Relaxed surfaces of Sc4S2C (R-3m)

Miller indices refer to the conventional cell with roughly a = 3.5 Å, c = 35.4 Å. A slab's termination, or an adsorbate's site, needn't be the most stable one. Unless it was free, the lattice is the bulk crystal's, which may come from another functional.

A (01-18) slab (5 C, 10 S and 20 Sc atoms, net moment 6.8 μB), relaxed in r2SCAN+rVV10:
35
Lattice="3.4706 0 0 0 14.1635 0 0 0 25.1039" pbc="T T F"
S 1.735 12.591 7.282
S 1.735 5.52 7.379
Sc 0 3.681 7.613
Sc 0 10.515 7.619
Sc 0 0.271 7.722
Sc 0 7.496 7.847
C 1.735 9.069 7.772
Sc 1.735 1.944 9.913
Sc 1.735 8.919 10.01
Sc 1.735 12.854 9.98
S 0 3.837 10.072
C 0 7.346 10.098
S 0 10.96 10.104
Sc 1.735 5.804 10.227
Sc 0 0.181 12.44
Sc 0 7.215 12.424
S 1.735 2.074 12.494
C 1.735 5.659 12.552
S 1.735 9.244 12.609
Sc 0 4.103 12.679
Sc 0 11.137 12.663
Sc 1.735 5.514 14.877
S 0 0.358 15
C 0 3.972 15.006
S 0 7.481 15.032
Sc 1.735 2.399 15.094
Sc 1.735 12.627 15.124
Sc 1.735 9.374 15.191
C 1.735 2.249 17.332
Sc 0 3.822 17.256
Sc 0 11.047 17.382
Sc 0 0.803 17.484
Sc 0 7.637 17.491
S 1.735 5.798 17.725
S 1.735 12.891 17.822

A (01-15) slab (4 C, 8 S and 16 Sc atoms, net moment 4 μB), relaxed in r2SCAN+rVV10:
28
Lattice="3.4706 0 0 1.7353 12.7066 0 0 0 25.1257" pbc="T T F"
S 1.735 2.194 7.483
Sc 3.471 4.048 7.725
Sc 3.471 0.32 8.232
C 3.471 11.639 8.653
S 3.471 8.177 8.861
Sc 1.735 10.127 8.983
Sc 1.735 6.366 9.213
Sc 1.735 2.993 10.099
S 3.471 1.176 10.619
Sc 3.471 11.888 10.87
C 1.735 10.357 11.239
Sc 3.471 8.865 11.586
S 1.735 6.855 11.725
Sc 3.471 4.995 12.033
Sc 3.471 1.787 13.093
S 3.471 12.634 13.401
Sc 1.735 10.624 13.54
C 3.471 9.131 13.886
Sc 1.735 7.6 14.256
S 3.471 5.606 14.506
Sc 1.735 3.788 15.027
Sc 1.735 0.416 15.912
Sc 3.471 9.362 16.143
S 1.735 11.311 16.264
C 1.735 7.85 16.472
Sc 3.471 6.462 16.894
Sc 3.471 2.734 17.401
S 1.735 4.588 17.643

A (0 1 -1 11) slab (5 C, 10 S and 20 Sc atoms, net moment 4.6 μB), relaxed in r2SCAN+rVV10:
35
Lattice="3.4706 0 0 1.7353 16.0568 0 0 0 25.514" pbc="T T F"
Sc 1.735 6.281 7.578
S 3.471 8.1 7.639
Sc 1.735 9.941 8.424
C 3.471 11.486 8.598
S 3.471 14.988 8.606
Sc 1.735 12.937 8.674
Sc 3.471 0.644 9.351
Sc 3.471 4.048 9.613
S 1.735 5.924 9.993
Sc 3.471 7.866 10.485
C 1.735 9.407 10.61
Sc 3.471 10.977 10.777
S 1.735 12.98 11.205
Sc 3.471 14.868 11.338
Sc 1.735 2.016 11.746
S 3.471 3.852 12.14
Sc 1.735 5.809 12.632
C 3.471 7.358 12.757
Sc 1.735 8.907 12.882
S 3.471 10.864 13.374
Sc 1.735 12.7 13.768
Sc 1.735 15.905 14.176
S 1.735 1.736 14.309
Sc 3.471 3.739 14.737
C 1.735 5.309 14.904
Sc 3.471 6.85 15.029
S 1.735 8.792 15.521
Sc 3.471 10.668 15.901
Sc 3.471 14.071 16.163
Sc 1.735 1.778 16.84
C 3.471 3.23 16.916
S 1.735 15.785 16.908
Sc 1.735 4.775 17.09
S 3.471 6.616 17.875
Sc 1.735 8.435 17.936

A (0 1 -1 20) slab (7 C, 14 S and 28 Sc atoms, net moment 10 μB), relaxed in r2SCAN+rVV10:
49
Lattice="3.4706 0 0 0 23.1921 0 0 0 28.8111" pbc="T T F"
Sc 0 15.515 7.691
S 1.735 17.244 8.287
Sc 1.735 12.892 8.965
Sc 0 18.761 9.56
S 0 14.513 9.932
C 1.735 20.19 10.161
Sc 0 10.292 10.441
Sc 0 21.562 10.628
Sc 1.735 16.21 10.961
S 1.735 0.347 11.13
S 1.735 11.914 11.343
C 0 17.639 11.525
Sc 1.735 7.651 11.871
Sc 1.735 19.099 12.118
Sc 0 1.768 12.318
Sc 0 13.605 12.408
S 0 9.265 12.761
C 1.735 15.072 12.984
S 0 20.871 13.058
Sc 0 4.923 13.385
Sc 0 16.509 13.555
Sc 1.735 22.624 13.724
Sc 1.735 10.995 13.824
S 1.735 6.611 14.185
C 0 12.445 14.406
S 1.735 18.28 14.626
Sc 1.735 13.896 14.987
Sc 1.735 2.267 15.088
Sc 0 8.382 15.256
Sc 0 19.968 15.426
S 0 4.019 15.753
C 1.735 9.819 15.827
S 0 15.625 16.05
Sc 0 11.285 16.403
Sc 0 23.123 16.493
Sc 1.735 5.792 16.693
Sc 1.735 17.24 16.94
C 0 7.252 17.286
S 1.735 12.977 17.469
S 1.735 1.352 17.682
Sc 1.735 8.681 17.85
Sc 0 3.329 18.183
Sc 0 14.599 18.371
C 1.735 4.701 18.65
S 0 10.377 18.879
Sc 0 6.13 19.251
Sc 1.735 11.998 19.846
S 1.735 7.647 20.525
Sc 0 9.376 21.12

A (0 1 -1 14) slab (6 C, 12 S and 24 Sc atoms, net moment 4.4 μB), relaxed in r2SCAN+rVV10:
42
Lattice="3.4706 0 0 0 18.2511 0 0 0 26.4021" pbc="T T F"
S 0 17.362 7.413
Sc 1.735 0.728 7.857
Sc 0 9.628 8.376
C 1.735 11.012 8.649
Sc 1.735 3.736 8.845
Sc 0 12.524 8.947
S 0 5.531 9.138
S 1.735 14.461 9.142
Sc 0 16.247 9.676
Sc 1.735 7.25 10.163
C 0 8.783 10.422
Sc 0 1.385 10.578
Sc 1.735 10.317 10.819
S 1.735 3.144 11.243
S 0 12.239 11.441
Sc 1.735 14.09 11.787
Sc 0 4.971 11.937
C 1.735 6.489 12.268
Sc 1.735 17.178 12.425
Sc 0 8.014 12.634
S 0 0.73 13.032
S 1.735 9.906 13.37
Sc 1.735 2.622 13.768
Sc 0 11.71 13.977
C 0 4.148 14.134
Sc 1.735 5.665 14.465
Sc 0 14.798 14.615
S 1.735 16.648 14.961
S 0 7.493 15.159
Sc 0 0.319 15.583
Sc 1.735 9.252 15.824
C 1.735 1.854 15.98
Sc 0 3.386 16.239
Sc 1.735 12.64 16.727
S 1.735 5.106 17.264
S 0 14.427 17.26
Sc 1.735 16.363 17.455
Sc 0 6.901 17.557
C 0 17.875 17.753
Sc 1.735 1.008 18.026
Sc 0 9.909 18.545
S 1.735 11.525 18.989

A (0 1 -1 14) slab (6 C, 12 S and 24 Sc atoms, net moment 7.9 μB), relaxed in r2SCAN+rVV10:
42
Lattice="3.4706 0 0 0 18.2511 0 0 0 27.6587" pbc="T T F"
Sc 0 1.413 7.627
S 1.735 3.222 7.901
Sc 0 4.938 8.897
C 1.735 6.457 9.251
Sc 1.735 17.34 9.301
Sc 0 7.884 9.489
S 1.735 9.932 9.659
S 0 0.809 10.006
Sc 0 11.547 10.584
Sc 1.735 2.649 10.705
C 0 4.16 11.017
Sc 0 14.869 11.289
Sc 1.735 5.7 11.354
S 1.735 16.674 11.787
S 0 7.631 12.01
Sc 1.735 9.484 12.352
Sc 0 0.315 12.586
C 1.735 1.857 12.895
Sc 1.735 12.594 13.135
Sc 0 3.374 13.215
S 0 14.377 13.748
S 1.735 5.271 13.911
Sc 1.735 16.274 14.444
Sc 0 7.054 14.524
C 0 17.791 14.764
Sc 1.735 1.082 15.072
Sc 0 10.164 15.306
S 1.735 12.017 15.649
S 0 2.974 15.872
Sc 0 13.948 16.305
Sc 1.735 4.779 16.37
C 1.735 15.488 16.642
Sc 0 16.999 16.953
Sc 1.735 8.101 17.074
S 1.735 0.588 17.652
S 0 9.716 18
Sc 1.735 11.764 18.17
Sc 0 2.308 18.357
C 0 13.191 18.407
Sc 1.735 14.71 18.762
S 0 16.426 19.757
Sc 1.735 18.235 20.032

A (0001) slab (1 C, 2 S and 4 Sc atoms, net moment 0.1 μB), relaxed in r2SCAN+rVV10:
7
Lattice="3.4706 0 0 -1.7353 3.0057 0 0 0 23.9946" pbc="T T F"
Sc 0 0 7.433
S 1.735 1.002 9.046
Sc 0 2.004 10.794
C 0 0 11.997
Sc 1.735 1.002 13.201
S 0 2.004 14.949
Sc 0 0 16.562

A (0001) slab (1 C, 2 S and 4 Sc atoms, net moment 3.2 μB), relaxed in r2SCAN+rVV10:
7
Lattice="3.4706 0 0 -1.7353 3.0057 0 0 0 23.9946" pbc="T T F"
Sc 0 0 7.518
S 1.735 1.002 9.05
Sc 0 2.004 10.801
C 0 0 11.997
Sc 1.735 1.002 13.193
S 0 2.004 14.944
Sc 0 0 16.477

A (0 1 -1 17) slab (6 C, 12 S and 24 Sc atoms, net moment 9.2 μB), relaxed in r2SCAN+rVV10:
42
Lattice="3.4706 0 0 1.7353 20.6508 0 0 0 27.4998" pbc="T T F"
Sc 3.471 17.439 7.666
S 1.735 19.198 8.109
Sc 1.735 14.91 9.115
Sc 1.735 0.157 9.281
C 3.471 1.622 9.773
S 3.471 16.594 9.955
Sc 1.735 3.025 10.149
S 3.471 5.034 10.516
Sc 3.471 12.388 10.786
Sc 1.735 18.355 10.858
C 3.471 19.824 11.316
S 1.735 14.067 11.528
Sc 1.735 6.533 11.61
Sc 3.471 0.667 11.804
Sc 1.735 9.767 12.454
Sc 3.471 15.851 12.481
S 1.735 2.504 12.62
C 1.735 17.352 12.942
S 3.471 11.507 13.147
Sc 3.471 4.299 13.165
Sc 3.471 18.831 13.424
Sc 1.735 13.351 14.075
Sc 3.471 7.233 14.335
S 3.471 0.025 14.353
C 3.471 14.831 14.558
S 1.735 9.028 14.88
Sc 1.735 1.765 15.046
Sc 1.735 16.331 15.019
Sc 3.471 10.864 15.696
Sc 1.735 4.999 15.89
S 3.471 18.116 15.971
C 1.735 12.359 16.184
Sc 3.471 13.828 16.641
Sc 1.735 19.795 16.714
S 3.471 6.498 16.984
Sc 1.735 8.507 17.35
S 1.735 15.589 17.545
C 3.471 9.91 17.726
Sc 1.735 11.375 18.219
Sc 3.471 17.272 18.385
S 3.471 12.985 19.391
Sc 1.735 14.744 19.834

A (0 1 -1 26) slab (9 C, 18 S and 36 Sc atoms, net moment 7.9 μB), relaxed in r2SCAN+rVV10:
63
Lattice="3.4706 0 0 0 28.5468 0 0 0 28.1169" pbc="T T F"
Sc 0 12.583 7.688
S 1.735 14.24 8.455
Sc 1.735 9.857 8.694
Sc 1.735 18.4 8.79
C 0 19.656 9.417
S 0 11.365 9.822
Sc 0 7.119 9.885
Sc 0 15.619 9.888
S 1.735 26.048 9.958
Sc 1.735 21.027 10.129
C 1.735 17.028 10.531
Sc 0 27.602 10.568
S 0 22.821 10.849
Sc 1.735 4.355 11.002
S 1.735 8.634 10.954
Sc 1.735 12.943 11.015
Sc 0 18.412 11.317
C 0 14.323 11.717
Sc 1.735 24.375 11.844
S 0 5.859 12.083
Sc 0 10.201 12.185
Sc 0 1.56 12.341
Sc 1.735 15.695 12.473
S 1.735 20.082 12.454
C 1.735 11.594 12.906
S 1.735 3.139 13.258
Sc 1.735 7.464 13.332
Sc 0 21.75 13.329
Sc 1.735 27.37 13.382
Sc 0 12.959 13.628
S 0 17.327 13.613
C 0 8.845 14.058
S 0 0.363 14.504
Sc 0 4.731 14.489
Sc 1.735 18.867 14.735
Sc 1.735 10.226 14.784
Sc 0 24.487 14.788
S 1.735 14.551 14.859
C 1.735 6.096 15.211
Sc 1.735 1.995 15.644
S 1.735 26.155 15.663
Sc 0 16.13 15.776
Sc 0 7.489 15.932
S 0 11.831 16.033
Sc 1.735 21.862 16.272
C 0 3.367 16.4
Sc 0 27.825 16.8
Sc 1.735 4.748 17.102
Sc 1.735 13.335 17.115
S 1.735 9.056 17.163
S 0 23.416 17.268
Sc 0 18.635 17.549
C 1.735 0.662 17.586
Sc 1.735 25.21 17.988
Sc 0 2.072 18.229
Sc 0 10.571 18.231
S 1.735 20.189 18.159
S 0 6.325 18.295
C 0 26.581 18.7
Sc 1.735 27.837 19.326
Sc 1.735 7.833 19.423
S 1.735 3.45 19.661
Sc 0 5.108 20.429

A (0 1 -1 29) slab (10 C, 20 S and 40 Sc atoms, net moment 6.1 μB), relaxed in r2SCAN+rVV10 with the first 29 atoms held:
70
Lattice="3.4706 0 0 1.7353 31.3136 0 0 0 27.822" pbc="T T F"
C 3.471 13.064 11.669
Sc 3.471 0.213 11.933
S 3.471 4.53 11.927
Sc 3.471 8.897 12.048
Sc 1.735 14.442 12.411
S 1.735 18.81 12.532
Sc 1.735 23.127 12.526
C 1.735 10.275 12.79
S 1.735 1.741 13.048
Sc 3.471 28.738 13.054
Sc 1.735 6.109 13.169
Sc 3.471 11.653 13.532
Sc 3.471 20.338 13.647
S 3.471 16.021 13.653
C 3.471 7.487 13.911
Sc 1.735 25.949 14.175
S 1.735 30.266 14.169
Sc 3.471 3.32 14.29
Sc 1.735 8.864 14.653
S 1.735 13.232 14.774
Sc 1.735 17.549 14.768
C 1.735 4.698 15.032
Sc 3.471 23.16 15.296
S 3.471 27.477 15.29
Sc 1.735 0.531 15.411
Sc 3.471 6.076 15.774
S 3.471 10.443 15.895
Sc 3.471 14.76 15.889
C 3.471 1.909 16.153
Sc 3.471 11.379 7.62
S 1.735 13.021 8.425
Sc 1.735 8.605 8.58
Sc 1.735 17.329 8.861
S 3.471 27.812 9.122
C 3.471 18.565 9.556
Sc 3.471 5.827 9.734
S 3.471 10.111 9.721
Sc 3.471 14.423 9.842
Sc 1.735 29.207 10.053
Sc 1.735 19.921 10.327
C 1.735 15.835 10.518
S 1.735 24.647 10.58
Sc 1.735 3.024 10.838
S 1.735 7.333 10.809
Sc 1.735 11.688 10.929
Sc 3.471 26.235 11.079
S 3.471 21.623 11.331
Sc 3.471 17.187 11.377
S 1.735 24.703 16.371
Sc 1.735 29.093 16.468
Sc 1.735 20.444 16.574
Sc 1.735 3.291 16.888
S 1.735 7.633 17.017
Sc 1.735 11.939 16.984
C 3.471 30.445 17.329
Sc 3.471 26.271 17.52
Sc 3.471 17.275 17.637
S 3.471 21.917 17.715
Sc 3.471 0.576 17.96
S 3.471 4.849 18.104
Sc 3.471 9.143 18.088
S 1.735 18.736 18.438
C 1.735 27.711 18.392
Sc 1.735 23.644 18.621
Sc 3.471 28.966 18.995
Sc 1.735 6.346 19.25
S 1.735 1.92 19.413
C 3.471 25.004 19.396
Sc 1.735 26.241 20.076
Sc 3.471 3.585 20.212
